Relaxed structures: P21/m ZrSe3(001) on Pm-3m SrTiO3(110)

1 cell of ZrSe3(001) on 1 of SrTiO3(110), with [010] along [001]; the film is strained by +3.8% and +1.9% in the plane and −1.4% along its normal. The learned potential PET-MAD placed the film on the substrate, for up to three pairs of terminations. DFT then relaxed up to 6 Å on each side of the interface, with the rest of the substrate held and the rest of the film rigid, and the same atoms of each slab alone.

The interface (21 O, 18 Se, 7 Sr, 7 Ti and 6 Zr atoms), relaxed in r2SCAN+rVV10:
59
Lattice="3.902 0 0 0 5.5182 0 0 0 60.48" pbc="T T F"
O 1.954 4.438 7.345
O 0.002 2.602 8.251
Sr 0.001 0.075 8.427
Ti 1.952 3.034 8.374
O 1.952 1.203 9.664
O 1.95 3.964 9.924
Ti 1.953 0.065 11.151
Sr 0.001 2.793 11.197
O 0 5.502 11.159
O 1.951 1.38 12.544
O 1.951 4.139 12.544
Sr 0 0 13.924
O 0 2.759 13.924
Ti 1.951 2.759 13.924
O 1.951 1.38 15.303
O 1.951 4.139 15.303
O 0 0 16.683
Ti 1.951 0 16.683
Sr 0 2.759 16.683
O 1.951 1.38 18.062
O 1.951 4.139 18.062
Sr 0 0 19.442
O 0 2.759 19.442
Ti 1.951 2.759 19.442
O 1.951 4.158 20.757
O 1.951 1.403 20.886
Ti 1.953 0.031 22.214
Sr 0.001 2.753 22.153
O 0.001 5.47 22.2
O 1.952 3.901 23.388
O 1.952 1.124 23.739
Ti 1.953 2.95 24.925
Sr 0.002 0.008 24.967
O 0.001 2.563 25.02
O 1.954 4.33 26
Se 0.027 0.932 28.295
Se 0.022 3.273 28.504
Zr 1.976 2.046 29.991
Se 1.978 4.812 30.944
Se 0.025 2.037 31.942
Zr 0.027 4.807 32.889
Se 1.965 0.442 34.511
Se 1.989 3.638 34.477
Se 0.03 2.148 37.694
Se 0.023 4.473 37.734
Zr 1.978 3.299 39.318
Se 1.978 0.545 40.275
Se 0.027 3.302 41.268
Zr 0.027 0.546 42.225
Se 1.965 1.698 43.847
Se 1.989 4.894 43.813
Se 0.03 3.405 47.029
Se 0.023 0.211 47.07
Zr 1.978 4.556 48.654
Se 1.977 1.801 49.623
Se 0.028 4.561 50.595
Zr 0.025 1.806 51.569
Se 1.985 0.635 53.164
Se 1.965 2.972 53.163

The strained slab of P21/m ZrSe3(001) alone (18 Se and 6 Zr atoms), relaxed in r2SCAN+rVV10:
24
Lattice="3.902 0 0 0 5.5182 0 0 0 38.4" pbc="T T F"
Se 0.044 0.894 6.818
Se 0.035 3.239 6.822
Zr 1.991 2.064 8.417
Se 1.991 4.825 9.374
Se 0.04 2.063 10.366
Zr 0.04 4.822 11.32
Se 1.978 0.457 12.941
Se 2.002 3.653 12.908
Se 0.043 2.163 16.124
Se 0.036 4.488 16.164
Zr 1.991 3.314 17.749
Se 1.991 0.56 18.706
Se 0.04 3.317 19.698
Zr 0.04 0.561 20.655
Se 2.002 4.91 22.243
Se 1.978 1.713 22.277
Se 0.036 0.226 25.5
Se 0.043 3.42 25.459
Zr 1.991 4.571 27.084
Se 1.99 1.816 28.054
Se 0.041 4.576 29.025
Zr 0.038 1.821 29.999
Se 1.998 0.65 31.594
Se 1.978 2.987 31.593
